Relaxed point defects in Ge2SnPbK4 (I-4)

Each is one defect in a periodic cell, named by the atoms that it adds and removes. Nearby atoms may have rearranged, and its site needn't be the most stable one. Unless it was free, the lattice is the bulk crystal's, which may come from another functional.

One interstitial Pb atom (Ge16K32Pb9Sn8, charge +1, atomic moments summing to 0.5 μB), loosely relaxed in r2SCAN+rVV10:
65
Lattice="-11.0147 0 0 0 -11.0147 0 0 0 17.9865" pbc="T T T"
K -9.765 -6.929 0.101
Ge -10.266 -1.011 0.837
Ge -0.657 -9.84 0.852
Sn -6.153 -6.739 1.158
Sn -4.868 -4.066 1.154
K -2.371 -6.845 2.013
K -8.694 -3.98 2.035
K -2.229 -1.699 2.216
K -8.511 -9.348 2.275
Pb -5.175 -0.061 2.346
Ge -10.31 -6.538 3.686
Ge -0.724 -4.369 3.65
Pb -4.889 -8.551 3.755
Pb -6.528 -2.072 3.892
K -1.269 -9.424 4.304
K -9.971 -1.407 4.44
K -4.011 -4.572 4.648
K -7.093 -6.081 4.718
Pb -4.122 -0.611 5.299
Pb -6.901 -10.299 5.408
Ge -1.141 -6.177 5.428
Ge -10.007 -4.727 5.493
K -9.491 -8.013 6.797
K -1.571 -2.881 6.837
K -3.928 -7.966 6.962
K -7.115 -2.872 7.08
Sn -1.28 -10.239 7.895
Sn -9.712 -0.63 7.949
Ge -6.61 -6.112 8.175
Ge -4.419 -4.744 8.16
K -1.431 -6.604 8.89
K -9.6 -4.28 8.932
K -6.77 -9.444 9.141
K -4.253 -1.38 9.109
Ge -4.815 -6.532 9.973
Ge -6.184 -4.343 10
Sn -0.682 -1.219 10.049
Sn -10.351 -9.63 10.05
K -2.932 -9.404 11.184
K -8.07 -1.449 11.2
K -8.083 -6.957 11.319
K -2.926 -3.891 11.3
Pb -0.667 -6.791 12.343
Pb -10.315 -4.044 12.367
Ge -6.192 -9.832 12.556
Ge -4.808 -1.027 12.561
K -4.326 -6.894 13.421
K -6.646 -3.963 13.45
K -9.526 -9.76 13.575
K -1.478 -1.095 13.576
Ge -4.396 -10.243 14.34
Ge -6.589 -0.599 14.364
Pb -1.39 -4.714 14.543
Pb -9.641 -6.118 14.594
K -1.454 -8.327 15.604
K -9.503 -2.494 15.611
K -6.997 -8.379 15.842
K -3.981 -2.406 15.887
Ge -9.867 -10.238 17.036
Sn -4.206 -6.06 16.991
Sn -6.82 -4.738 17.014
Ge -1.05 -0.583 17.022
K -3.879 -9.583 17.637
K -7.044 -1.195 17.715
K -1.199 -3.98 17.971

One interstitial Pb atom (Ge16K32Pb9Sn8, charge -1, atomic moments summing to 0.5 μB), loosely relaxed in r2SCAN+rVV10:
65
Lattice="-11.0147 0 0 0 -11.0147 0 0 0 17.9865" pbc="T T T"
K -9.821 -7.004 0.091
K -1.146 -3.99 0.159
Sn -6.393 -7.364 0.587
Ge -0.667 -9.921 0.822
Sn -4.623 -3.871 0.847
Ge -10.296 -1.105 0.842
K -2.297 -7.072 2.08
K -8.34 -4.103 2.248
K -8.507 -9.51 2.323
K -2.527 -1.436 2.31
Pb -5.367 -5.92 2.815
Pb -4.925 -9.586 3.311
Pb -6.109 -1.454 3.391
Ge -10.309 -6.591 3.7
Ge -0.661 -4.385 3.664
K -1.226 -9.521 4.399
K -9.789 -1.505 4.361
K -3.845 -4.054 4.902
K -7.289 -6.85 5.171
Ge -1.139 -6.155 5.445
Ge -9.931 -4.813 5.501
Pb -6.936 -10.348 5.561
Pb -4.132 -0.573 5.643
K -4.046 -7.868 6.472
K -7.016 -3.009 6.63
K -9.669 -8.149 6.916
K -1.457 -2.887 6.895
Sn -1.315 -10.303 7.976
Sn -9.729 -0.731 7.97
Ge -4.438 -4.825 8.199
Ge -6.63 -6.171 8.285
K -1.539 -6.717 8.878
K -9.524 -4.313 8.921
K -6.672 -9.539 9.05
K -4.309 -1.47 9.114
Ge -4.808 -6.601 10.021
Ge -6.168 -4.378 10.044
Sn -10.291 -9.741 10.084
Sn -0.714 -1.281 10.103
K -2.931 -9.501 11.185
K -8.045 -1.545 11.177
K -8.076 -7.071 11.309
K -2.896 -3.972 11.313
Pb -0.668 -6.876 12.352
Pb -10.294 -4.125 12.392
Ge -6.154 -9.966 12.514
Ge -4.777 -1.153 12.569
K -4.288 -6.981 13.416
K -6.663 -4.065 13.439
K -9.553 -9.907 13.568
K -1.439 -1.205 13.615
Ge -4.379 -10.348 14.334
Ge -6.565 -0.712 14.355
Pb -9.61 -6.221 14.578
Pb -1.347 -4.84 14.614
K -7.057 -8.52 15.554
K -1.524 -8.444 15.669
K -9.412 -2.611 15.717
K -3.956 -2.577 15.735
Sn -4.18 -6.214 16.931
Ge -9.89 -10.342 17.015
Sn -6.743 -4.831 16.97
Ge -1.087 -0.714 17.038
K -4.02 -9.951 17.809
K -6.924 -1.044 17.892

One interstitial Sn atom (Ge16K32Pb8Sn9, charge +2), loosely relaxed in r2SCAN+rVV10:
65
Lattice="-11.0147 0 0 0 -11.0147 0 0 0 17.9865" pbc="T T T"
K -9.785 -6.936 0.069
K -1.173 -4.022 0.058
Ge -0.669 -9.884 0.918
Ge -10.296 -1.072 0.932
Sn -6.164 -6.788 1.063
Sn -4.781 -4.196 1.066
K -2.53 -6.978 2.119
K -8.422 -3.941 2.13
K -8.416 -9.428 2.264
K -2.538 -1.514 2.271
Pb -4.817 -9.574 3.4
Pb -6.098 -1.32 3.359
Ge -10.293 -6.54 3.499
Ge -0.671 -4.364 3.496
K -1.196 -9.475 4.359
K -9.755 -1.411 4.354
K -6.895 -6.57 4.518
K -4.042 -4.355 4.533
Ge -1.052 -6.141 5.326
Ge -9.891 -4.742 5.296
Pb -6.851 -10.265 5.603
Pb -4.116 -0.656 5.66
K -9.36 -7.939 6.473
K -1.58 -2.945 6.486
K -3.933 -8.07 6.73
K -7.054 -2.902 6.67
Ge -6.611 -6.247 8.024
Ge -4.482 -4.78 8.004
Sn -1.396 -10.467 8.312
Sn -9.724 -0.696 8.279
K -9.474 -4.664 8.741
K -1.579 -6.118 8.775
K -6.779 -9.52 9.12
K -4.406 -1.513 9.148
Sn -10.41 -8.714 9.583
Sn -0.875 -2.193 9.716
Ge -4.811 -6.606 9.807
Ge -6.249 -4.442 9.822
Sn -10.825 -11.013 11.051
K -3.126 -9.388 11.227
K -7.805 -1.741 11.264
K -7.89 -6.986 11.372
K -3.222 -4.074 11.447
Pb -0.601 -6.973 12.231
Pb -10.411 -4.075 12.214
Ge -6.21 -9.96 12.625
Ge -4.769 -1.111 12.669
K -4.339 -7.018 13.438
K -6.642 -4.054 13.497
K -1.538 -1.235 13.756
K -9.4 -9.756 13.852
Ge -4.403 -10.322 14.439
Pb -9.619 -6.157 14.466
Pb -1.381 -4.848 14.457
Ge -6.576 -0.696 14.46
K -9.456 -2.517 15.65
K -1.521 -8.463 15.663
K -6.949 -8.429 15.891
K -3.991 -2.549 15.896
Sn -4.187 -6.182 16.926
Sn -6.791 -4.778 16.959
Ge -9.878 -10.296 17.125
Ge -1.052 -0.659 17.099
K -4.003 -9.801 17.892
K -6.959 -1.181 17.876

One interstitial Sn atom (Ge16K32Pb8Sn9, charge -2), loosely relaxed in r2SCAN+rVV10:
65
Lattice="-11.0147 0 0 0 -11.0147 0 0 0 17.9865" pbc="T T T"
K -9.764 -6.993 0.102
K -1.101 -3.966 0.169
Sn -6.31 -7.346 0.594
Ge -0.666 -9.889 0.793
Ge -10.301 -1.07 0.838
Sn -4.565 -4.043 0.944
K -2.297 -7.002 1.974
K -8.448 -9.471 2.306
K -2.569 -1.419 2.293
K -8.213 -4.224 2.366
Sn -5.358 -6.097 2.914
Pb -4.898 -9.533 3.271
Pb -6.128 -1.497 3.417
Ge -10.349 -6.576 3.721
Ge -0.671 -4.356 3.683
K -1.268 -9.483 4.342
K -9.757 -1.526 4.31
K -3.906 -4.052 4.828
K -7.358 -6.821 5.249
Ge -1.212 -6.135 5.422
Pb -6.924 -10.307 5.51
Ge -9.969 -4.815 5.535
Pb -4.151 -0.577 5.63
K -4.102 -7.792 6.372
K -7.009 -3.013 6.613
K -9.727 -8.164 6.887
K -1.478 -2.874 6.866
Sn -1.328 -10.308 7.962
Sn -9.73 -0.726 7.955
Ge -4.437 -4.807 8.218
Ge -6.63 -6.138 8.323
K -1.548 -6.717 8.855
K -9.521 -4.299 8.924
K -6.675 -9.525 9.006
K -4.314 -1.469 9.103
Ge -4.79 -6.607 10.016
Sn -10.296 -9.74 10.078
Ge -6.137 -4.378 10.104
Sn -0.715 -1.283 10.091
K -2.933 -9.518 11.175
K -8.039 -1.556 11.181
K -8.083 -7.068 11.315
K -2.882 -3.969 11.322
Pb -0.664 -6.867 12.35
Pb -10.28 -4.129 12.397
Ge -6.162 -9.979 12.513
Ge -4.784 -1.169 12.573
K -4.282 -7.012 13.348
K -6.63 -4.1 13.515
K -9.549 -9.895 13.571
K -1.455 -1.22 13.614
Ge -4.378 -10.355 14.326
Ge -6.561 -0.72 14.367
Pb -9.616 -6.221 14.591
Pb -1.373 -4.847 14.62
K -7.031 -8.504 15.577
K -1.531 -8.44 15.664
K -9.413 -2.598 15.715
K -3.967 -2.592 15.816
Sn -4.194 -6.19 16.791
Ge -9.875 -10.324 17.002
Ge -1.084 -0.696 17.023
Sn -6.754 -4.79 17.066
K -4.029 -9.934 17.797
K -6.923 -1.132 17.95

One interstitial Sn atom (Ge16K32Pb8Sn9, charge +1, atomic moments summing to 0.5 μB), loosely relaxed in r2SCAN+rVV10:
65
Lattice="-11.0147 0 0 0 -11.0147 0 0 0 17.9865" pbc="T T T"
K -9.79 -6.947 0.082
K -1.161 -4.017 0.052
Ge -0.668 -9.88 0.926
Ge -10.308 -1.078 0.95
Sn -6.176 -6.771 1.086
Sn -4.774 -4.192 1.055
K -2.548 -6.984 2.119
K -8.436 -3.947 2.161
K -8.42 -9.445 2.275
K -2.556 -1.521 2.262
Pb -4.839 -9.597 3.377
Pb -6.15 -1.344 3.366
Ge -10.3 -6.565 3.52
Ge -0.674 -4.383 3.492
K -1.214 -9.476 4.319
K -9.803 -1.406 4.404
K -4.07 -4.369 4.521
K -6.929 -6.618 4.568
Ge -1.083 -6.161 5.314
Ge -9.917 -4.767 5.318
Pb -6.849 -10.285 5.624
Pb -4.118 -0.676 5.607
K -1.608 -2.98 6.473
K -9.43 -7.972 6.553
K -3.963 -8.076 6.704
K -7.082 -2.93 6.663
Sn -1.316 -10.385 8.005
Ge -6.653 -6.235 8.043
Ge -4.487 -4.81 7.983
Sn -9.691 -0.683 8.289
K -1.555 -6.212 8.784
K -9.531 -4.519 8.816
K -4.508 -1.485 9.077
K -6.804 -9.488 9.176
Sn -1.087 -1.915 9.582
Sn -10.421 -8.836 9.663
Ge -4.818 -6.619 9.798
Ge -6.225 -4.439 9.824
Sn -10.653 -0.161 11.143
K -2.96 -9.499 11.168
K -7.702 -1.775 11.293
K -7.96 -6.931 11.365
K -3.137 -4.053 11.389
Pb -0.627 -6.94 12.297
Pb -10.398 -4.063 12.281
Ge -6.148 -9.943 12.622
Ge -4.72 -1.105 12.676
K -4.282 -7.034 13.368
K -6.62 -4.083 13.517
K -1.506 -1.225 13.779
K -9.358 -9.696 13.854
Ge -4.347 -10.309 14.434
Pb -9.617 -6.111 14.525
Pb -1.391 -4.833 14.508
Ge -6.533 -0.671 14.459
K -9.461 -2.487 15.599
K -1.493 -8.439 15.663
K -6.929 -8.401 15.876
K -3.978 -2.556 15.887
Sn -4.213 -6.191 16.917
Sn -6.805 -4.766 16.973
Ge -9.881 -10.308 17.138
Ge -1.06 -0.656 17.116
K -4.003 -9.801 17.872
K -6.974 -1.192 17.874

One interstitial Sn atom (Ge16K32Pb8Sn9, charge -1, atomic moments summing to 0.5 μB), loosely relaxed in r2SCAN+rVV10:
65
Lattice="-11.0147 0 0 0 -11.0147 0 0 0 17.9865" pbc="T T T"
K -9.83 -7.004 0.09
K -1.141 -3.999 0.167
Sn -6.396 -7.356 0.603
Ge -0.667 -9.926 0.826
Ge -10.297 -1.111 0.846
Sn -4.624 -3.894 0.856
K -2.3 -7.077 2.095
K -8.514 -9.514 2.329
K -8.329 -4.11 2.259
K -2.537 -1.431 2.316
Sn -5.363 -5.912 2.75
Pb -4.923 -9.582 3.307
Pb -6.122 -1.444 3.4
Ge -10.308 -6.59 3.702
Ge -0.66 -4.383 3.666
K -1.219 -9.524 4.405
K -9.786 -1.507 4.358
K -3.865 -4.074 4.88
K -7.266 -6.826 5.139
Ge -1.132 -6.15 5.451
Ge -9.927 -4.809 5.5
Pb -6.939 -10.338 5.562
Pb -4.138 -0.57 5.644
K -4.052 -7.845 6.439
K -7.017 -2.997 6.639
K -9.646 -8.134 6.912
K -1.467 -2.886 6.891
Sn -1.312 -10.297 7.976
Sn -9.73 -0.73 7.966
Ge -4.44 -4.823 8.195
Ge -6.631 -6.169 8.278
K -1.542 -6.721 8.874
K -9.53 -4.311 8.921
K -6.663 -9.536 9.05
K -4.307 -1.469 9.116
Ge -4.811 -6.599 10.015
Ge -6.171 -4.377 10.039
Sn -10.287 -9.739 10.08
Sn -0.715 -1.279 10.1
K -2.931 -9.502 11.185
K -8.047 -1.544 11.176
K -8.076 -7.07 11.307
K -2.896 -3.975 11.313
Pb -0.669 -6.878 12.351
Pb -10.299 -4.125 12.396
Ge -6.155 -9.968 12.521
Ge -4.776 -1.154 12.575
K -4.293 -6.983 13.411
K -6.665 -4.063 13.433
K -9.55 -9.908 13.566
K -1.439 -1.21 13.618
Ge -4.378 -10.349 14.339
Ge -6.563 -0.714 14.363
Pb -9.609 -6.227 14.576
Pb -1.348 -4.845 14.618
K -7.055 -8.525 15.571
K -1.523 -8.453 15.667
K -9.414 -2.617 15.72
K -3.957 -2.579 15.749
Sn -4.179 -6.224 16.93
Ge -9.892 -10.348 17.017
Sn -6.741 -4.839 16.958
Ge -1.088 -0.719 17.043
K -4.02 -9.944 17.816
K -6.925 -1.057 17.903

One interstitial Ge atom (Ge17K32Pb8Sn8, charge +2), relaxed in r2SCAN+rVV10:
65
Lattice="-11.0147 0 0 0 -11.0147 0 0 0 17.9865" pbc="T T T"
K -9.85 -6.974 0.078
K -1.187 -4.073 0.067
Ge -0.707 -9.935 0.893
Ge -10.277 -1.088 0.866
Sn -6.21 -6.826 1.096
Sn -4.895 -4.191 1.271
K -8.665 -4.089 2.056
K -8.636 -9.332 2.224
K -2.55 -7.044 2.203
K -2.36 -1.707 2.207
Pb -5.281 -10.643 2.419
Pb -6.194 -2.169 3.638
Ge -10.304 -6.598 3.675
Ge -0.703 -4.419 3.666
Ge -4.628 -8.919 4.313
K -9.85 -1.47 4.35
K -1.156 -9.443 4.411
K -6.981 -6.45 4.608
K -3.934 -4.71 4.786
Pb -6.874 -10.349 5.273
Pb -4.034 -0.594 5.335
Ge -9.845 -4.744 5.396
Ge -0.995 -6.159 5.536
K -1.454 -2.894 6.834
K -9.439 -8.001 6.87
K -7.083 -2.962 6.901
K -3.744 -7.888 7.13
Sn -1.251 -10.27 7.934
Sn -9.66 -0.637 7.904
Ge -6.53 -6.123 8.137
Ge -4.361 -4.712 8.198
K -9.532 -4.281 8.901
K -1.349 -6.556 9.015
K -6.713 -9.461 9.153
K -4.211 -1.405 9.161
Sn -10.291 -9.655 10.046
Ge -4.797 -6.491 10.015
Ge -6.193 -4.324 9.958
Sn -0.592 -1.266 10.049
K -2.89 -9.442 11.212
K -8.018 -1.48 11.193
K -8.05 -6.974 11.327
K -2.904 -3.904 11.353
Pb -0.63 -6.86 12.405
Pb -10.298 -4.098 12.366
Ge -6.159 -9.865 12.563
Ge -4.771 -1.058 12.581
K -4.302 -6.915 13.437
K -6.635 -3.992 13.444
K -9.49 -9.813 13.574
K -1.431 -1.125 13.591
Ge -4.359 -10.267 14.343
Ge -6.552 -0.628 14.381
Pb -9.585 -6.153 14.612
Pb -1.343 -4.759 14.58
K -1.413 -8.373 15.608
K -9.482 -2.554 15.63
K -7.022 -8.442 15.832
K -3.973 -2.491 15.856
Sn -4.21 -6.064 17.013
Sn -6.827 -4.767 17.028
Ge -9.926 -10.31 17.05
Ge -1.072 -0.699 17.063
K -3.85 -9.633 17.54
K -7.012 -1.201 17.757

One interstitial Ge atom (Ge17K32Pb8Sn8, charge -2), loosely relaxed in r2SCAN+rVV10:
65
Lattice="-11.0147 0 0 0 -11.0147 0 0 0 17.9865" pbc="T T T"
K -1.186 -4.019 0.134
K -9.821 -7.005 0.157
Ge -0.687 -9.911 0.833
Sn -6.331 -7.113 0.84
Sn -4.674 -3.898 0.836
Ge -10.328 -1.107 0.843
K -2.639 -6.909 2.219
K -8.425 -4.068 2.179
K -8.451 -9.558 2.296
K -2.562 -1.459 2.298
Ge -5.544 -5.484 2.815
Pb -4.917 -9.546 3.35
Pb -6.099 -1.48 3.359
Ge -10.34 -6.615 3.685
Ge -0.659 -4.396 3.685
K -1.233 -9.492 4.331
K -9.779 -1.516 4.357
K -7.155 -6.885 4.919
K -3.845 -4.144 4.909
Ge -1.12 -6.163 5.475
Ge -9.881 -4.85 5.471
Pb -6.908 -10.375 5.578
Pb -4.109 -0.639 5.582
K -4.029 -7.922 6.502
K -6.974 -3.103 6.498
K -9.563 -8.121 6.867
K -1.433 -2.897 6.871
Sn -1.287 -10.29 7.946
Sn -9.712 -0.733 7.964
Ge -6.599 -6.179 8.212
Ge -4.403 -4.841 8.197
K -1.492 -6.719 8.891
K -9.492 -4.295 8.879
K -6.68 -9.537 9.07
K -4.327 -1.481 9.076
Ge -4.811 -6.625 9.994
Ge -6.168 -4.402 10.011
Sn -10.287 -9.733 10.078
Sn -0.726 -1.267 10.088
K -2.943 -9.494 11.181
K -8.074 -1.522 11.182
K -8.094 -7.044 11.304
K -2.909 -3.971 11.299
Pb -0.688 -6.897 12.378
Pb -10.333 -4.148 12.363
Ge -6.195 -9.905 12.563
Ge -4.817 -1.102 12.565
K -4.353 -6.971 13.412
K -6.688 -4.03 13.396
K -9.544 -9.829 13.602
K -1.468 -1.199 13.602
Ge -4.413 -10.323 14.363
Ge -6.602 -0.684 14.366
Pb -9.633 -6.182 14.619
Pb -1.415 -4.84 14.601
K -7.022 -8.439 15.75
K -1.557 -8.433 15.701
K -9.455 -2.597 15.698
K -3.991 -2.571 15.746
Sn -4.189 -6.217 16.913
Sn -6.779 -4.807 16.879
Ge -9.898 -10.329 17.035
Ge -1.107 -0.693 17.034
K -4.064 -9.884 17.869
K -6.943 -1.128 17.869

One interstitial Ge atom (Ge17K32Pb8Sn8, charge +1, atomic moments summing to 0.5 μB), relaxed in r2SCAN+rVV10:
65
Lattice="-11.0147 0 0 0 -11.0147 0 0 0 17.9865" pbc="T T T"
K -9.858 -6.934 0.045
K -1.237 -4.031 0.154
Ge -0.756 -9.915 0.846
Ge -10.342 -1.079 0.887
Sn -6.207 -6.844 1.088
Sn -4.856 -4.214 1.2
K -8.579 -4.112 2.094
K -8.792 -9.288 2.232
K -2.546 -7.053 2.209
Pb -5.566 -10.385 2.344
K -2.493 -1.565 2.28
Pb -6.163 -2.052 3.606
Ge -10.308 -6.583 3.668
Ge -0.684 -4.391 3.68
Ge -4.395 -9.012 4.288
K -9.76 -1.494 4.346
K -1.094 -9.479 4.456
K -6.911 -6.541 4.595
K -3.942 -4.652 4.745
Pb -6.845 -10.243 5.294
Ge -9.823 -4.759 5.406
Ge -0.997 -6.151 5.53
Pb -4.095 -0.579 5.482
K -9.425 -7.996 6.849
K -7.028 -2.944 6.846
K -1.458 -2.886 6.823
K -3.761 -7.902 7.106
Sn -9.675 -0.651 7.908
Sn -1.251 -10.264 7.958
Ge -6.522 -6.124 8.138
Ge -4.345 -4.725 8.197
K -9.507 -4.265 8.883
K -1.338 -6.576 8.986
K -6.693 -9.498 9.083
K -4.214 -1.42 9.188
Ge -4.787 -6.504 10.013
Ge -6.179 -4.326 9.953
Sn -10.271 -9.667 10.052
Sn -0.601 -1.255 10.069
K -2.89 -9.441 11.204
K -8.024 -1.474 11.191
K -8.034 -6.985 11.3
K -2.884 -3.927 11.351
Pb -0.64 -6.847 12.392
Pb -10.284 -4.103 12.363
Ge -6.157 -9.884 12.549
Ge -4.777 -1.083 12.582
K -6.644 -3.991 13.424
K -4.312 -6.919 13.458
K -9.479 -9.813 13.579
K -1.436 -1.138 13.601
Ge -4.343 -10.272 14.313
Ge -6.535 -0.626 14.401
Pb -9.566 -6.171 14.58
Pb -1.31 -4.774 14.614
K -1.436 -8.375 15.609
K -9.479 -2.573 15.677
K -7.011 -8.486 15.88
K -3.988 -2.534 15.862
Ge -9.952 -10.333 17.045
Sn -4.186 -6.153 17.009
Sn -6.793 -4.802 16.984
Ge -1.114 -0.709 17.058
K -3.891 -9.698 17.521
K -7.044 -1.248 17.838

One interstitial Ge atom (Ge17K32Pb8Sn8, charge -1, atomic moments summing to 0.5 μB), loosely relaxed in r2SCAN+rVV10:
65
Lattice="-11.0147 0 0 0 -11.0147 0 0 0 17.9865" pbc="T T T"
K -9.845 -7.012 0.148
K -1.168 -4.01 0.127
Ge -0.691 -9.913 0.84
Sn -6.359 -7.173 0.818
Sn -4.652 -3.835 0.802
Ge -10.325 -1.107 0.847
K -2.599 -6.957 2.212
K -8.439 -4.036 2.193
K -8.491 -9.563 2.309
K -2.519 -1.458 2.311
Ge -5.525 -5.48 2.694
Pb -6.085 -1.434 3.35
Pb -4.922 -9.578 3.356
Ge -10.338 -6.615 3.671
Ge -0.668 -4.398 3.666
K -1.212 -9.507 4.359
K -9.804 -1.503 4.377
K -7.143 -6.882 4.902
K -3.856 -4.141 4.907
Ge -1.109 -6.165 5.47
Ge -9.897 -4.846 5.465
Pb -6.912 -10.387 5.593
Pb -4.101 -0.632 5.598
K -6.989 -3.074 6.541
K -4.01 -7.956 6.556
K -9.563 -8.117 6.882
K -1.441 -2.898 6.885
Sn -1.29 -10.291 7.952
Sn -9.716 -0.73 7.966
Ge -6.599 -6.192 8.198
Ge -4.405 -4.839 8.19
K -1.492 -6.714 8.896
K -9.504 -4.302 8.889
K -6.687 -9.542 9.082
K -4.325 -1.48 9.087
Ge -4.815 -6.622 9.99
Ge -6.182 -4.404 9.989
Sn -10.292 -9.738 10.08
Sn -0.723 -1.273 10.081
K -2.943 -9.494 11.182
K -8.072 -1.52 11.182
K -8.087 -7.051 11.302
K -2.919 -3.968 11.299
Pb -0.691 -6.891 12.38
Pb -10.323 -4.139 12.37
Ge -6.196 -9.909 12.566
Ge -4.816 -1.099 12.568
K -4.328 -6.974 13.412
K -6.693 -4.033 13.4
K -9.545 -9.844 13.597
K -1.465 -1.174 13.594
Ge -4.413 -10.322 14.368
Ge -6.602 -0.686 14.369
Pb -9.634 -6.191 14.608
Pb -1.383 -4.82 14.592
K -7.041 -8.461 15.73
K -1.557 -8.429 15.697
K -9.457 -2.591 15.695
K -3.971 -2.549 15.718
Sn -4.222 -6.208 16.948
Sn -6.783 -4.817 16.931
Ge -9.906 -10.328 17.037
Ge -1.103 -0.693 17.037
K -4.05 -9.906 17.868
K -6.961 -1.11 17.857

K in place of one Pb atom (Ge16K33Pb7Sn8, charge +1, atomic moments summing to 0.8 μB), relaxed in r2SCAN+rVV10:
64
Lattice="-11.0147 0 0 0 -11.0147 0 0 0 17.9865" pbc="T T T"
K -1.198 -4.023 0.109
K -9.772 -6.962 0.152
Ge -0.676 -9.874 0.917
Ge -10.333 -1.076 0.921
Sn -6.176 -6.777 1.08
Sn -4.761 -4.2 1.067
K -2.562 -7.004 2.178
K -8.432 -3.969 2.185
K -8.43 -9.471 2.282
K -2.57 -1.508 2.286
Pb -6.172 -1.343 3.337
Pb -4.807 -9.609 3.387
Ge -10.353 -6.641 3.597
Ge -0.706 -4.423 3.588
K -1.185 -9.539 4.4
K -9.834 -1.463 4.377
K -6.999 -6.687 4.592
K -4.037 -4.334 4.583
Ge -9.866 -4.805 5.299
Ge -1.053 -6.163 5.47
Pb -6.9 -10.3 5.564
Pb -4.142 -0.69 5.601
K -7.017 -2.895 6.627
K -4.01 -8.073 6.678
K -9.533 -8.117 6.835
K -1.545 -2.943 6.784
Sn -1.306 -10.395 8.023
Sn -9.721 -0.762 7.956
Ge -6.699 -6.227 8.101
Ge -4.553 -4.805 8.139
K -9.594 -4.411 8.52
K -1.589 -6.784 8.92
K -6.7 -9.536 9.034
K -4.301 -1.498 9.093
Ge -4.931 -6.612 9.932
Ge -6.386 -4.447 9.942
Sn -10.313 -9.827 10.127
Sn -0.701 -1.404 10.091
K -7.823 -1.354 10.986
K -2.987 -9.542 11.179
K -8.067 -7.227 11.32
K -3.105 -3.983 11.292
K -10.123 -3.807 11.986
Pb -0.71 -6.898 12.39
Ge -6.209 -9.915 12.599
Ge -4.817 -1.107 12.617
K -4.27 -7.083 13.396
K -6.413 -4.126 13.522
K -9.564 -9.81 13.667
K -1.571 -0.977 13.679
Ge -6.734 -0.761 14.299
Ge -4.543 -10.384 14.484
Pb -1.414 -4.705 14.506
Pb -9.676 -6.159 14.561
K -7.044 -8.389 15.837
K -1.515 -8.38 15.759
K -9.492 -2.565 15.831
K -3.959 -2.509 15.893
Sn -4.194 -6.164 16.889
Sn -6.793 -4.755 16.985
Ge -9.909 -10.306 17.099
Ge -1.103 -0.641 17.101
K -6.948 -1.142 17.835
K -4.022 -9.751 17.896

K in place of one Pb atom (Ge16K33Pb7Sn8, charge +3), relaxed in r2SCAN+rVV10:
64
Lattice="-11.0147 0 0 0 -11.0147 0 0 0 17.9865" pbc="T T T"
K -1.146 -4.005 0.196
K -9.708 -6.996 0.266
Ge -0.677 -9.892 0.903
Ge -10.297 -1.042 0.921
Sn -5.988 -6.792 0.998
Sn -4.744 -4.164 0.965
K -2.481 -7.013 2.16
K -8.39 -3.943 2.187
K -8.4 -9.5 2.298
K -2.546 -1.501 2.323
Pb -6.127 -1.337 3.308
Pb -4.791 -9.577 3.397
Ge -10.311 -6.62 3.588
Ge -0.676 -4.405 3.581
K -1.156 -9.531 4.411
K -9.819 -1.449 4.394
K -6.971 -6.685 4.605
K -4.016 -4.33 4.555
Ge -9.837 -4.783 5.293
Pb -6.896 -10.317 5.539
Ge -1.011 -6.151 5.458
Pb -4.118 -0.667 5.59
K -6.979 -2.892 6.599
K -3.982 -8.054 6.661
K -9.506 -8.103 6.815
K -1.528 -2.936 6.785
Sn -1.298 -10.423 8.041
Sn -9.69 -0.733 7.966
Ge -6.676 -6.236 8.097
Ge -4.553 -4.793 8.144
K -9.535 -4.361 8.491
K -1.567 -6.778 8.904
K -6.656 -9.546 8.993
K -4.281 -1.487 9.063
Ge -4.901 -6.629 9.911
Ge -6.381 -4.477 9.967
Sn -10.279 -9.792 10.108
Sn -0.647 -1.387 10.148
K -7.789 -1.372 10.936
K -2.995 -9.56 11.109
K -8.04 -7.264 11.296
K -3.148 -3.951 11.258
K -10.147 -3.792 12.109
Ge -6.221 -9.935 12.585
Pb -0.799 -6.935 12.551
Ge -4.805 -1.099 12.607
K -4.399 -7.122 13.281
K -6.277 -4.081 13.493
K -9.563 -9.914 13.612
K -1.597 -0.979 13.69
Ge -6.722 -0.771 14.294
Ge -4.536 -10.369 14.464
Pb -1.658 -4.795 14.656
Pb -9.994 -6.34 14.803
K -1.719 -8.604 15.801
K -7.046 -8.447 15.829
K -9.465 -2.56 15.9
K -3.987 -2.397 15.939
Sn -4.143 -6.121 16.696
Sn -6.779 -4.786 16.905
Ge -9.921 -10.29 17.046
Ge -1.077 -0.681 17.096
K -6.958 -1.134 17.833
K -4.053 -9.843 17.955
